Relaxed point defects in CdZnSn2As4 (I-4)

Each is one defect in a periodic cell, named by the atoms that it adds and removes. Nearby atoms may have rearranged, and its site needn't be the most stable one. Unless it was free, the lattice is the bulk crystal's, which may come from another functional.

Nb in place of one Sn atom (As24Cd6NbSn11Zn6, atomic moments summing to 0.8 μB), relaxed in r2SCAN:
48
Lattice="2.9956 -8.9869 -5.9695 2.9956 8.9869 -5.9695 8.9869 -2.9956 5.9695" pbc="T T T"
Cd 5.988 0 -11.915
Zn 5.991 -3.012 -8.948
As 7.42 -4.426 -7.503
As 4.648 -1.474 -7.495
As 10.581 -1.528 -7.532
As 7.323 1.468 -7.518
As 4.563 4.435 -7.521
Sn 5.999 -5.994 -5.966
Cd 3.04 -2.983 -5.989
Cd 8.995 -2.947 -5.98
Cd 3.009 2.95 -5.977
Cd 8.909 2.962 -5.968
Nb 6.002 0.001 -5.948
As 7.561 -7.43 -4.44
As 4.438 -4.577 -4.425
As 10.407 -4.563 -4.423
As 7.485 -1.385 -4.437
As 13.528 -1.417 -4.405
As 4.502 1.367 -4.436
As 10.426 1.421 -4.425
As 7.534 4.579 -4.41
As 4.436 7.407 -4.408
Sn 6 -8.976 -2.99
Zn 3.002 -5.97 -2.992
Zn 8.965 -5.99 -2.99
Sn 5.991 -3.009 -2.979
Sn 11.975 -3.008 -2.979
Zn 2.966 0.013 -2.983
Zn 9.017 -0.03 -2.993
Sn 5.977 3.006 -2.978
Sn 11.974 2.99 -2.979
As 10.435 -7.409 -1.573
As 4.413 -1.439 -1.563
As 7.585 1.443 -1.578
As 7.522 -4.592 -1.54
As 10.397 -1.478 -1.536
As 1.562 1.44 -1.544
As 10.413 4.557 -1.549
Sn 9.01 -8.963 -0.001
Sn 2.991 -2.987 0.001
Sn 8.964 -3.033 0.011
Cd 6.015 -0.007 -0.033
Sn 8.988 2.996 -0.001
As 10.542 -4.442 1.549
As 7.435 -1.574 1.549
As 10.561 1.557 1.541
Zn 5.995 -2.993 2.982
Sn 8.997 -0.004 2.981

Nb in place of one Sn atom (As24Cd6NbSn11Zn6, charge +1), relaxed in HSE06:
48
Lattice="2.9956 -8.9869 -5.9695 2.9956 8.9869 -5.9695 8.9869 -2.9956 5.9695" pbc="T T T"
Sn 8.995 -0.021 -8.953
Zn 6.008 -3.022 -8.945
As 7.429 -4.463 -7.5
As 4.636 -1.451 -7.457
As 10.579 -1.524 -7.518
As 7.319 1.423 -7.464
As 4.556 4.458 -7.514
Sn 5.99 -6.01 -5.967
Cd 3.019 -3.003 -5.97
Cd 9.01 -2.976 -5.99
Cd 8.932 2.985 -5.969
Nb 5.994 -0.013 -5.946
As 7.464 -1.384 -4.476
As 4.55 1.378 -4.476
As 7.529 -7.432 -4.416
As 4.448 -4.583 -4.424
As 10.438 -4.563 -4.412
As 13.536 -1.431 -4.414
As 10.443 1.44 -4.437
As 7.524 4.582 -4.426
As 4.436 7.422 -4.411
Zn 2.986 -5.968 -2.977
Zn 8.973 -5.99 -2.982
Sn 5.962 -2.998 -2.988
Sn 11.978 -2.983 -2.987
Zn 2.962 0 -3.003
Zn 9.026 -0.005 -2.997
Sn 6.013 3.008 -2.977
As 10.435 -7.433 -1.563
As 7.516 -4.553 -1.564
As 4.417 -1.434 -1.561
As 7.571 1.438 -1.562
As 1.564 1.45 -1.563
As 10.403 -1.487 -1.538
As 10.417 4.537 -1.544
Sn 9.011 -8.967 0.008
Sn 2.985 -2.975 0
Sn 8.953 -3.017 0.006
Cd 0.004 0.002 0
Cd 5.996 -0.007 -0.004
Cd 11.986 -0.027 -0.018
Sn 8.993 2.99 -0.001
As 10.524 -4.439 1.527
As 10.547 1.555 1.546
As 7.443 -1.565 1.552
Sn 8.981 -5.986 2.983
Zn 6.001 -2.998 2.986
Sn 8.993 0 2.98

Nb in place of one Sn atom (As24Cd6NbSn11Zn6, atomic moments summing to 0.8 μB), relaxed in HSE06:
48
Lattice="2.9956 -8.9869 -5.9695 2.9956 8.9869 -5.9695 8.9869 -2.9956 5.9695" pbc="T T T"
Cd 5.99 0 -11.919
Zn 5.988 -3.01 -8.946
As 7.425 -4.441 -7.497
As 10.568 -1.514 -7.529
As 4.646 -1.447 -7.498
As 7.329 1.44 -7.516
As 4.557 4.446 -7.518
Sn 5.994 -5.993 -5.965
Cd 3.049 -2.976 -5.991
Cd 8.984 -2.94 -5.977
Cd 3.019 2.942 -5.974
Cd 8.909 2.954 -5.97
Sn 5.983 5.999 -5.966
Nb 5.999 0.001 -5.947
As 7.55 -7.434 -4.445
As 4.448 -4.57 -4.426
As 10.423 -4.549 -4.431
As 7.459 -1.382 -4.436
As 13.516 -1.428 -4.412
As 4.53 1.371 -4.433
As 10.438 1.428 -4.427
As 7.522 4.568 -4.417
As 4.45 7.415 -4.409
Sn 5.997 -8.973 -2.993
Zn 3.002 -5.978 -2.987
Zn 8.97 -5.987 -2.991
Sn 5.989 -3.007 -2.983
Sn 11.976 -3.006 -2.98
Zn 2.973 0.014 -2.986
Zn 9.017 -0.034 -2.992
Sn 5.977 3.007 -2.977
Sn 11.977 2.992 -2.982
As 10.439 -7.424 -1.562
As 4.419 -1.459 -1.559
As 7.576 1.456 -1.577
As 7.515 -4.577 -1.538
As 10.407 -1.493 -1.53
As 1.556 1.454 -1.545
As 10.418 4.537 -1.543
Sn 9.006 -8.966 0.001
Sn 8.962 -3.03 0.012
Cd 6.014 -0.008 -0.032
Sn 8.983 2.992 0.001
As 10.535 -4.445 1.541
As 10.552 1.55 1.531
As 7.448 -1.566 1.551
Zn 5.992 -2.995 2.987
Sn 8.998 0.004 2.98

Nb in place of one Sn atom (As24Cd6NbSn11Zn6, charge -1, atomic moments summing to 1.6 μB), relaxed in HSE06:
48
Lattice="2.9956 -8.9869 -5.9695 2.9956 8.9869 -5.9695 8.9869 -2.9956 5.9695" pbc="T T T"
Cd 5.982 -0.008 -11.908
Zn 5.955 -3.002 -8.946
As 7.417 -4.43 -7.505
As 4.615 -1.482 -7.506
As 10.547 -1.514 -7.543
As 7.356 1.485 -7.494
As 4.56 4.443 -7.523
Sn 5.992 -5.979 -5.964
Cd 3.04 -2.978 -6.007
Cd 8.969 -2.938 -5.965
Nb 5.988 -0.007 -5.954
Cd 3.035 2.942 -5.953
Cd 8.93 2.963 -5.98
Sn 5.983 5.995 -5.96
As 7.552 -7.434 -4.456
As 4.458 -4.548 -4.419
As 10.425 -4.542 -4.446
As 7.493 -1.382 -4.436
As 13.514 -1.42 -4.411
As 4.496 1.377 -4.427
As 10.44 1.426 -4.424
As 7.514 4.55 -4.41
As 4.451 7.413 -4.399
Sn 5.974 -8.939 -2.986
Zn 3.03 -5.985 -2.98
Zn 8.974 -5.981 -3.002
Sn 6.03 -2.988 -2.988
Sn 11.989 -3.025 -2.982
Zn 9.018 -0.056 -2.995
Zn 2.987 0.037 -2.974
Sn 5.946 2.986 -2.978
Sn 11.981 2.991 -2.983
Zn 8.975 5.986 -2.987
As 10.42 -7.433 -1.561
As 4.417 -1.473 -1.563
As 7.578 1.453 -1.585
As 7.539 -4.567 -1.531
As 10.439 -1.486 -1.535
As 1.545 1.456 -1.531
As 10.413 4.531 -1.544
Sn 8.991 -8.98 -0.004
Sn 8.991 -3.021 0.004
Cd 6.013 -0.016 -0.043
Sn 8.974 2.983 0.004
As 7.452 -1.575 1.546
As 10.544 1.542 1.525
As 10.544 -4.441 1.551
Sn 8.991 0.003 2.983

Nb in place of one Sn atom (As24Cd6NbSn11Zn6, charge -3, atomic moments summing to 1.5 μB), relaxed in HSE06:
48
Lattice="2.9956 -8.9869 -5.9695 2.9956 8.9869 -5.9695 8.9869 -2.9956 5.9695" pbc="T T T"
Cd 5.978 -0.004 -11.896
Zn 5.925 -3.008 -8.925
As 10.557 -1.502 -7.56
As 7.371 -4.394 -7.482
As 4.588 -1.505 -7.516
As 7.338 1.525 -7.511
As 4.551 4.441 -7.496
Cd 3.063 -3.001 -5.961
Cd 8.97 -2.925 -5.98
Nb 5.963 0.009 -6.039
Cd 3.003 2.9 -5.976
Sn 5.981 -5.954 -5.938
Cd 8.899 2.952 -5.931
Sn 5.961 6.028 -5.932
As 7.544 -1.194 -4.615
As 7.579 -7.436 -4.481
As 10.416 -4.55 -4.467
As 4.464 1.279 -4.512
As 4.513 -4.511 -4.357
As 13.503 -1.395 -4.415
As 10.45 1.419 -4.39
As 7.469 4.551 -4.389
As 4.417 7.419 -4.351
Sn 5.975 -8.899 -2.982
Zn 8.993 -6.003 -3.004
Zn 3.035 -5.939 -2.995
Sn 11.975 -3.024 -2.984
Sn 6.189 -2.906 -2.975
Zn 9.01 -0.058 -2.998
Sn 5.862 2.945 -2.975
Sn 11.991 2.991 -2.965
Zn 3.014 0.034 -2.938
As 10.431 -7.415 -1.555
As 4.394 -1.5 -1.563
As 7.593 1.44 -1.602
As 7.572 -4.683 -1.487
As 10.384 -1.513 -1.548
As 1.571 1.444 -1.515
As 10.403 4.534 -1.541
Cd 6.023 -0.047 -0.077
Sn 8.987 -8.96 -0.013
Sn 8.994 -3.093 0.009
Sn 8.972 2.955 0.003
As 7.48 -1.589 1.54
As 10.567 1.53 1.526
As 10.568 -4.444 1.596
Zn 5.977 -2.999 2.953
Sn 9.01 -0.004 3.004

Nb in place of one Sn atom (As24Cd6NbSn11Zn6, charge -2, atomic moments summing to 0.9 μB), relaxed in HSE06:
48
Lattice="2.9956 -8.9869 -5.9695 2.9956 8.9869 -5.9695 8.9869 -2.9956 5.9695" pbc="T T T"
Cd 5.976 -0.01 -11.895
Zn 5.931 -3.006 -8.924
As 10.558 -1.499 -7.561
As 7.4 -4.421 -7.498
As 4.591 -1.48 -7.503
As 7.336 1.516 -7.494
As 4.555 4.446 -7.508
Cd 3.058 -3 -5.973
Cd 8.982 -2.937 -5.993
Nb 5.962 0.016 -5.999
Cd 3.021 2.918 -5.972
Cd 8.911 2.963 -5.952
Sn 5.989 -5.966 -5.948
Sn 5.957 6.021 -5.934
As 7.53 -1.267 -4.588
As 7.566 -7.439 -4.471
As 10.414 -4.55 -4.459
As 4.472 1.332 -4.463
As 4.5 -4.527 -4.383
As 13.506 -1.405 -4.409
As 10.449 1.429 -4.408
As 7.484 4.554 -4.395
As 4.418 7.416 -4.357
Sn 5.964 -8.908 -2.977
Zn 3.038 -5.954 -2.988
Zn 8.984 -6.001 -2.997
Sn 11.978 -3.027 -2.993
Sn 6.135 -2.923 -2.988
Zn 9.011 -0.063 -3.016
Sn 5.905 2.96 -2.98
Sn 11.987 2.994 -2.97
Zn 3.003 0.036 -2.938
As 10.436 -7.432 -1.56
As 4.399 -1.496 -1.552
As 7.584 1.439 -1.593
As 7.557 -4.632 -1.507
As 10.41 -1.507 -1.546
As 1.554 1.449 -1.515
As 10.406 4.532 -1.54
Cd 6.013 -0.038 -0.062
Sn 8.989 -8.97 -0.008
Sn 9 -3.073 0.008
Sn 8.972 2.964 0.004
As 7.474 -1.585 1.536
As 10.556 1.529 1.525
As 10.566 -4.445 1.582
Zn 5.981 -3 2.966
Sn 9.005 -0.01 2.993

Sb in place of one Zn atom (As24Cd6SbSn12Zn5, charge +3), relaxed in r2SCAN:
48
Lattice="2.9956 -8.9869 -5.9695 2.9956 8.9869 -5.9695 8.9869 -2.9956 5.9695" pbc="T T T"
Zn 5.997 -3.03 -8.945
As 7.417 -4.431 -7.513
As 4.582 -1.576 -7.533
As 10.551 -1.564 -7.517
As 7.507 1.493 -7.424
As 4.459 4.496 -7.414
Sn 6.037 -6.065 -6.021
Cd 8.987 -3.009 -5.973
Sn 5.909 -0.039 -5.906
As 4.515 -4.459 -4.531
As 13.461 -1.548 -4.539
As 7.577 -7.409 -4.424
As 10.434 -4.568 -4.443
As 7.554 -1.434 -4.441
As 4.429 1.42 -4.37
As 10.397 1.402 -4.425
As 7.55 4.564 -4.351
As 4.432 7.384 -4.404
Sn 6.05 -9.028 -3.058
Sb 2.984 -5.99 -3.003
Zn 8.998 -5.969 -3.002
Zn 2.977 -0.009 -2.98
Zn 8.951 -0.007 -2.985
Sn 11.918 -3.056 -2.911
Sn 6.04 -2.941 -2.905
Sn 5.989 2.986 -2.944
As 10.418 -7.431 -1.612
As 7.589 -4.552 -1.562
As 4.412 -1.415 -1.55
As 10.38 -1.439 -1.566
As 1.566 1.449 -1.596
As 7.572 1.437 -1.556
As 10.398 4.549 -1.543
Sn 8.949 -8.913 -0.066
Cd 11.875 -5.937 -0.066
Cd 0.11 -0.072 -0.077
Sn 8.972 -2.982 0.014
Cd 6.015 0.002 -0.007
Sn 8.99 2.98 0.002
Cd 6.038 -5.881 0.061
Sn 3.085 -2.965 0.06
Cd 11.911 -0.111 0.066
As 10.559 1.583 1.542
As 10.534 -4.407 1.554
As 7.423 -1.566 1.551
Sn 8.92 -5.942 2.921
Sn 8.993 0.002 2.946
Zn 6.015 -2.97 2.996

Sb in place of one Zn atom (As24Cd6SbSn12Zn5, charge -1), relaxed in r2SCAN:
48
Lattice="2.9956 -8.9869 -5.9695 2.9956 8.9869 -5.9695 8.9869 -2.9956 5.9695" pbc="T T T"
Zn 5.999 -3.023 -9.02
Sb 5.263 3.043 -8.191
As 7.482 -4.456 -7.62
As 7.399 1.443 -7.567
As 4.571 -1.647 -7.515
As 10.613 -1.566 -7.495
As 3.744 5.139 -6.913
Sn 6.047 -5.924 -5.992
Cd 9.026 -3.07 -6.003
Sn 6.056 -0.112 -5.968
Cd 3.138 2.616 -6.037
Cd 3.08 -8.956 -5.938
Cd 3.121 -3.171 -5.888
Sn 11.975 0.037 -5.937
As 7.625 -7.436 -4.509
As 10.45 -4.685 -4.468
As 7.549 4.596 -4.529
As 7.599 -1.523 -4.415
As 10.394 1.489 -4.431
As 4.398 -4.814 -4.267
As 13.463 -1.446 -4.335
As 4.559 1.288 -4.328
As 4.5 7.535 -4.287
Sn 5.961 -3.085 -3.054
Zn 8.997 -6.05 -3.005
Sn 11.943 -3.125 -2.986
Zn 2.951 -0.026 -2.952
Zn 9.007 -0.003 -3.035
Sn 6.074 3.004 -3.033
Sn 6.142 -8.931 -2.932
As 7.56 -4.593 -1.605
As 4.434 -1.475 -1.609
As 10.379 -1.513 -1.631
As 7.632 1.446 -1.604
As 1.599 1.467 -1.556
As 10.429 -7.443 -1.529
As 10.31 4.761 -1.548
Cd 5.934 -6.029 -0.101
Sn 8.973 -3.032 -0.052
Cd 6.046 -0.032 -0.09
Sn 2.956 -2.853 0.045
Sn 9.095 2.972 -0.046
As 10.606 -4.417 1.448
As 10.64 1.449 1.448
As 7.464 -1.579 1.515
Sn 8.862 -5.735 2.897
Zn 5.926 -2.925 2.899
Sn 9.004 0.017 2.977

Sb in place of one Zn atom (As24Cd6SbSn12Zn5, charge -3), loosely relaxed in r2SCAN:
48
Lattice="2.9956 -8.9869 -5.9695 2.9956 8.9869 -5.9695 8.9869 -2.9956 5.9695" pbc="T T T"
Zn 5.925 -2.888 -8.935
Sb 6.572 2.25 -7.855
As 10.765 -1.773 -7.705
As 7.366 -4.365 -7.556
As 4.59 4.339 -7.638
As 4.443 -1.561 -7.457
As 8.517 0.466 -7.004
Cd 8.924 -2.8 -6.091
Sn 5.911 -5.882 -5.984
Sn 5.749 0.241 -6.021
Sn 5.873 5.911 -6.006
Sn 11.939 -0.148 -5.917
Cd 14.808 -2.831 -5.796
As 7.627 -7.34 -4.612
As 10.33 -4.439 -4.46
As 7.39 -1.277 -4.52
As 10.433 1.554 -4.483
As 7.492 4.502 -4.501
As 4.385 7.423 -4.501
As 4.375 -4.661 -4.273
As 4.189 1.466 -4.265
As 13.635 -1.224 -4.076
Sn 6.32 -9.219 -3.295
Sn 5.911 -2.899 -3.063
Zn 9 0.069 -3.131
Zn 8.953 -5.953 -3.015
Sn 11.99 -2.96 -3.004
Sn 5.893 3.021 -3.007
Zn 2.801 0.01 -2.861
Sn 11.936 2.981 -2.86
As 7.57 1.5 -1.655
As 7.52 -4.46 -1.642
As 10.381 -1.394 -1.611
As 10.283 -7.42 -1.522
As 4.305 -1.462 -1.535
As 1.413 1.508 -1.487
As 10.41 4.62 -1.511
Cd 5.951 -5.973 -0.204
Cd 6.024 -0.003 -0.162
Sn 9 -2.98 -0.051
Cd 11.927 0.096 -0.007
Sn 8.885 3.092 -0.019
Cd 11.925 -6.083 0.1
As 7.417 -1.567 1.47
As 10.44 1.658 1.547
As 10.46 -4.423 1.587
Zn 6.093 -3.188 2.816
Sn 8.878 0.065 2.989

Sb in place of one Zn atom (As24Cd6SbSn12Zn5, charge -2, atomic moments summing to 0.5 μB), loosely relaxed in r2SCAN:
48
Lattice="2.9956 -8.9869 -5.9695 2.9956 8.9869 -5.9695 8.9869 -2.9956 5.9695" pbc="T T T"
Zn 5.936 -2.898 -8.938
Sb 6.523 2.175 -7.95
As 7.371 -4.374 -7.553
As 10.759 -1.785 -7.646
As 4.627 4.335 -7.603
As 4.438 -1.557 -7.491
As 8.505 0.551 -6.899
Sn 5.917 -5.895 -5.983
Cd 8.902 -2.83 -6.047
Sn 11.918 -0.07 -5.994
Sn 5.712 0.226 -6.009
Sn 5.876 5.965 -5.977
Cd 2.959 -3.074 -5.881
Cd 14.827 -2.849 -5.812
As 7.635 -7.338 -4.598
As 10.326 -4.475 -4.476
As 7.365 -1.292 -4.52
As 10.399 1.523 -4.508
As 7.487 4.553 -4.458
As 4.422 7.481 -4.426
As 4.366 -4.667 -4.291
As 4.188 1.477 -4.269
As 13.506 -1.244 -4.207
Sn 6.346 -9.145 -3.198
Sn 5.9 -2.922 -3.063
Zn 8.969 0.04 -3.127
Zn 8.956 -5.95 -3.015
Sn 11.94 -2.979 -3.021
Sn 5.9 3.015 -3.002
Zn 2.818 0.004 -2.862
Sn 11.982 2.944 -2.926
As 7.571 1.489 -1.654
As 10.329 -7.414 -1.556
As 7.517 -4.469 -1.64
As 10.367 -1.398 -1.616
As 4.32 -1.458 -1.539
As 1.426 1.5 -1.491
As 10.472 4.559 -1.515
Cd 5.899 -5.89 -0.161
Cd 6.019 -0.003 -0.153
Sn 8.987 -2.98 -0.049
Cd 11.925 0.084 -0.024
Sn 8.903 3.072 -0.029
As 7.415 -1.563 1.478
As 10.466 1.657 1.535
As 10.482 -4.413 1.565
Zn 6.148 -3.173 2.873
Sn 8.914 0.05 2.965

Sb in place of one Zn atom (As24Cd6SbSn12Zn5, atomic moments summing to 0.5 μB), loosely relaxed in r2SCAN:
48
Lattice="2.9956 -8.9869 -5.9695 2.9956 8.9869 -5.9695 8.9869 -2.9956 5.9695" pbc="T T T"
Zn 5.991 -3.031 -9.011
Sb 5.468 3.099 -8.432
As 7.454 -4.458 -7.597
As 4.574 -1.636 -7.525
As 10.581 -1.559 -7.49
As 7.445 1.463 -7.503
As 3.81 5.061 -6.897
Sn 6.052 -5.992 -6.003
Cd 9.024 -3.081 -5.997
Sn 6.04 -0.116 -5.962
Sn 11.961 0.032 -5.95
Cd 3.051 2.683 -5.996
Cd 3.055 -3.104 -5.929
As 7.609 -7.444 -4.474
As 10.452 -4.675 -4.458
As 7.559 4.602 -4.475
As 4.449 -4.712 -4.365
As 7.6 -1.514 -4.422
As 13.476 -1.492 -4.407
As 4.539 1.325 -4.383
As 10.398 1.456 -4.411
As 4.489 7.496 -4.31
Sn 6.096 -8.954 -2.952
Zn 8.994 -6.039 -2.999
Sn 5.985 -3.052 -3.017
Sn 11.947 -3.117 -2.983
Zn 2.962 -0.007 -2.981
Zn 8.986 -0.01 -3.018
Sn 6.055 3.004 -3.023
As 7.571 -4.585 -1.589
As 4.426 -1.456 -1.606
As 10.387 -1.511 -1.626
As 7.605 1.437 -1.595
As 1.586 1.453 -1.57
As 10.31 4.717 -1.556
As 10.412 -7.445 -1.536
Cd 6.035 -0.03 -0.065
Cd 5.979 -5.989 -0.033
Sn 8.982 -3.027 -0.026
Cd 0.09 -0.027 -0.009
Sn 9.072 2.965 -0.043
Sn 2.991 -2.878 0.053
As 10.581 -4.429 1.494
As 7.456 -1.578 1.523
As 10.603 1.469 1.483
Sn 8.864 -5.801 2.932
Zn 5.94 -2.91 2.938
Sn 8.986 0.012 2.982

Sb in place of one Zn atom (As24Cd6SbSn12Zn5, charge +3), relaxed in HSE06:
48
Lattice="2.9956 -8.9869 -5.9695 2.9956 8.9869 -5.9695 8.9869 -2.9956 5.9695" pbc="T T T"
Zn 5.999 -3.039 -8.948
As 7.417 -4.45 -7.5
As 4.579 -1.57 -7.529
As 10.544 -1.542 -7.511
As 7.495 1.489 -7.436
As 4.473 4.495 -7.437
Sn 6.022 -6.069 -6.015
Cd 8.988 -3.01 -5.971
Sn 5.9 -0.031 -5.911
As 4.511 -4.47 -4.508
As 13.466 -1.532 -4.522
As 7.531 -1.441 -4.45
As 7.564 -7.411 -4.432
As 10.46 -4.553 -4.445
As 4.444 1.432 -4.372
As 10.407 1.408 -4.429
As 7.54 4.557 -4.353
As 4.448 7.385 -4.413
Sn 6.046 -9.02 -3.066
Sb 2.988 -5.995 -3
Zn 9.002 -5.966 -3.007
Zn 2.98 -0.01 -2.981
Zn 8.943 -0.007 -2.986
Sn 11.928 -3.046 -2.903
Sn 6.032 -2.942 -2.901
Sn 5.987 2.989 -2.942
As 10.426 -7.443 -1.609
As 7.582 -4.54 -1.561
As 10.381 -1.452 -1.56
As 1.557 1.461 -1.597
As 7.56 1.45 -1.551
As 4.417 -1.432 -1.542
As 10.409 4.53 -1.532
Sn 8.958 -8.907 -0.059
Cd 11.88 -5.942 -0.062
Cd 0.11 -0.067 -0.073
Sn 8.967 -2.982 0.013
Cd 6.014 0.001 -0.005
Sn 8.988 2.975 0.002
Cd 6.035 -5.883 0.057
Sn 3.086 -2.976 0.055
Cd 11.918 -0.11 0.06
As 10.523 -4.411 1.543
As 7.438 -1.558 1.549
As 10.548 1.571 1.531
Sn 8.925 -5.943 2.914
Sn 8.993 0.005 2.944
Zn 6.018 -2.969 3.003

Sb in place of one Zn atom (As24Cd6SbSn12Zn5, charge +2, atomic moments summing to 0.6 μB), relaxed in HSE06:
48
Lattice="2.9956 -8.9869 -5.9695 2.9956 8.9869 -5.9695 8.9869 -2.9956 5.9695" pbc="T T T"
Zn 6.008 -3.023 -8.929
As 7.45 -4.449 -7.511
As 4.58 -1.551 -7.52
As 10.573 -1.558 -7.497
As 7.562 1.417 -7.391
As 4.41 4.578 -7.401
Sn 6.04 -6.036 -6.008
Cd 8.998 -3.003 -5.953
Sn 5.959 -0.052 -5.901
As 4.542 -4.434 -4.541
As 13.468 -1.506 -4.512
As 7.551 -7.421 -4.418
As 10.453 -4.562 -4.418
As 7.565 -1.435 -4.402
As 4.48 1.436 -4.389
As 10.439 1.439 -4.398
As 7.544 4.585 -4.389
As 4.446 7.423 -4.386
Sn 6.06 -9.038 -3.012
Zn 8.991 -5.976 -2.996
Zn 3.007 0.009 -2.985
Zn 8.984 0.019 -2.964
Sn 6.021 3.006 -2.962
Sb 3.009 -5.964 -2.944
Sn 6.043 -2.955 -2.917
Sn 11.953 -3.026 -2.929
As 10.416 -7.442 -1.582
As 1.576 1.473 -1.584
As 7.581 -4.543 -1.544
As 4.424 -1.437 -1.546
As 10.411 -1.446 -1.55
As 7.576 1.468 -1.54
As 10.398 4.58 -1.521
Cd 11.885 -5.929 -0.054
Sn 8.957 -8.918 -0.031
Sn 8.981 -2.975 0.009
Cd 0.103 -0.031 -0.049
Cd 6.009 0.013 -0.01
Sn 9.001 3.001 0.016
Cd 6.036 -5.912 0.06
Sn 3.04 -2.947 0.055
Cd 11.934 -0.08 0.074
As 7.447 -1.546 1.544
As 10.525 -4.394 1.558
As 10.544 1.579 1.558
Sn 8.923 -5.903 2.957
Zn 6.018 -2.959 2.993
Sn 8.991 0.013 2.967

Sb in place of one Zn atom (As24Cd6SbSn12Zn5, charge +1), loosely relaxed in HSE06:
48
Lattice="2.9956 -8.9869 -5.9695 2.9956 8.9869 -5.9695 8.9869 -2.9956 5.9695" pbc="T T T"
Zn 6.015 -3.015 -8.919
As 7.476 -4.466 -7.526
As 4.573 -1.559 -7.504
As 10.644 -1.603 -7.461
As 7.571 1.301 -7.45
As 4.242 4.649 -7.4
Sn 6.055 -6.045 -6.023
Cd 8.978 2.981 -5.982
Sn 5.944 6.021 -5.959
Cd 9.005 -3.013 -5.945
Sn 6.014 -0.093 -5.902
As 4.56 -4.429 -4.621
As 7.527 4.574 -4.475
As 7.557 -7.439 -4.419
As 10.486 -4.537 -4.387
As 7.59 -1.451 -4.362
As 13.563 -1.4 -4.425
As 4.515 1.42 -4.415
As 10.424 1.464 -4.39
As 4.467 7.432 -4.367
Sn 6.121 -9.097 -2.967
Zn 8.989 -5.965 -3.009
Sn 6.031 -2.99 -2.955
Zn 3.02 0.001 -3.015
Sn 6.048 3.008 -2.993
Sn 12.017 -2.977 -2.927
Zn 9.009 0.028 -2.947
Sb 3.072 -5.838 -2.822
As 10.387 -7.449 -1.581
As 4.405 -1.475 -1.568
As 1.585 1.458 -1.599
As 7.558 -4.567 -1.546
As 10.424 -1.452 -1.54
As 7.582 1.476 -1.536
As 10.343 4.667 -1.496
Cd 11.859 -5.926 -0.065
Sn 8.98 -8.92 0.022
Sn 8.972 -2.988 -0.011
Cd 0.101 0.004 -0.002
Cd 5.986 -0.003 -0.039
Sn 9.003 3.017 0.025
Cd 11.925 -0.076 0.103
As 7.445 -1.547 1.523
As 10.496 -4.399 1.558
As 10.529 1.579 1.582
Zn 5.988 -2.974 2.931
Sn 8.845 -5.836 2.99
Sn 8.976 0.009 2.98

Sb in place of one Zn atom (As24Cd6SbSn12Zn5, atomic moments summing to 0.5 μB), loosely relaxed in HSE06:
48
Lattice="2.9956 -8.9869 -5.9695 2.9956 8.9869 -5.9695 8.9869 -2.9956 5.9695" pbc="T T T"
Cd 5.954 0.106 -11.818
Sn 9.079 -0.188 -8.951
Zn 5.978 -3.04 -8.943
As 7.448 -4.492 -7.548
As 4.517 -1.585 -7.535
As 10.642 -1.643 -7.475
As 4.303 4.614 -7.473
As 7.624 1.247 -7.413
Sn 6.033 -6.069 -6.035
Cd 8.991 -3.042 -5.962
Sn 5.928 6.013 -6.001
Sn 5.975 -0.115 -5.947
Sn 11.991 -0.026 -5.896
As 4.637 -4.347 -4.668
As 4.479 1.415 -4.453
As 7.497 4.577 -4.484
As 7.51 -7.483 -4.416
As 10.421 -4.599 -4.388
As 7.611 -1.409 -4.405
As 10.43 1.483 -4.422
As 4.419 7.407 -4.412
As 13.614 -1.254 -4.225
Zn 8.959 -6.039 -2.999
Sn 6.084 -2.956 -2.98
Sn 12.009 -2.988 -3.026
Zn 3.006 0.005 -3.02
Zn 9.033 0.049 -2.978
Sn 6.022 2.991 -3.022
Sn 11.829 3.13 -2.964
Sb 3.443 -5.607 -2.636
As 10.351 -7.505 -1.566
As 7.561 -4.573 -1.563
As 4.411 -1.477 -1.592
As 10.412 -1.487 -1.586
As 1.539 1.412 -1.574
As 7.563 1.458 -1.567
As 10.344 4.656 -1.471
Cd 11.807 -5.938 -0.077
Cd 5.968 -5.977 -0.023
Sn 8.97 -2.993 -0.027
Cd 11.919 -0.063 0.016
Cd 5.976 -0.006 -0.043
Sn 8.959 3.004 0.012
As 7.431 -1.566 1.513
As 10.504 1.547 1.548
As 10.473 -4.404 1.563
Zn 5.988 -3.013 2.931
Sn 8.965 -0.014 2.981

Sb in place of one Zn atom (As24Cd6SbSn12Zn5, charge -1), relaxed in HSE06:
48
Lattice="2.9956 -8.9869 -5.9695 2.9956 8.9869 -5.9695 8.9869 -2.9956 5.9695" pbc="T T T"
Zn 5.998 -3.027 -9.023
Sb 5.258 3.018 -8.189
As 7.487 -4.47 -7.61
As 7.402 1.457 -7.566
As 4.565 -1.628 -7.516
As 10.594 -1.535 -7.489
As 3.752 5.13 -6.917
Sn 6.043 -5.923 -5.993
Cd 9.026 -3.065 -5.996
Sn 6.055 -0.102 -5.979
Cd 3.146 2.61 -6.049
Cd 3.072 -8.949 -5.939
Cd 3.126 -3.166 -5.882
Sn 11.978 0.04 -5.929
As 7.6 -7.435 -4.505
As 10.466 -4.678 -4.469
As 7.534 4.595 -4.525
As 7.578 -1.522 -4.418
As 10.411 1.497 -4.427
As 4.414 -4.821 -4.278
As 13.464 -1.441 -4.33
As 4.575 1.292 -4.335
As 4.51 7.523 -4.317
Sn 5.958 -3.091 -3.068
Zn 9 -6.052 -3.001
Sn 11.948 -3.113 -2.988
Zn 9.005 -0.004 -3.031
Sn 6.071 3.004 -3.035
Sn 6.111 -8.93 -2.945
Zn 2.957 -0.022 -2.95
As 7.551 -4.576 -1.602
As 4.45 -1.49 -1.609
As 10.378 -1.533 -1.621
As 1.592 1.485 -1.553
As 7.623 1.463 -1.598
As 10.442 -7.458 -1.52
As 10.323 4.736 -1.547
Cd 5.939 -6.019 -0.09
Cd 6.043 -0.026 -0.081
Sn 8.967 -3.035 -0.042
Sn 2.96 -2.875 0.02
Sn 9.102 2.968 -0.041
As 10.635 1.434 1.441
As 10.593 -4.423 1.45
As 7.474 -1.57 1.519
Sn 8.873 -5.746 2.9
Zn 5.922 -2.921 2.915
Sn 9.007 0.023 2.971
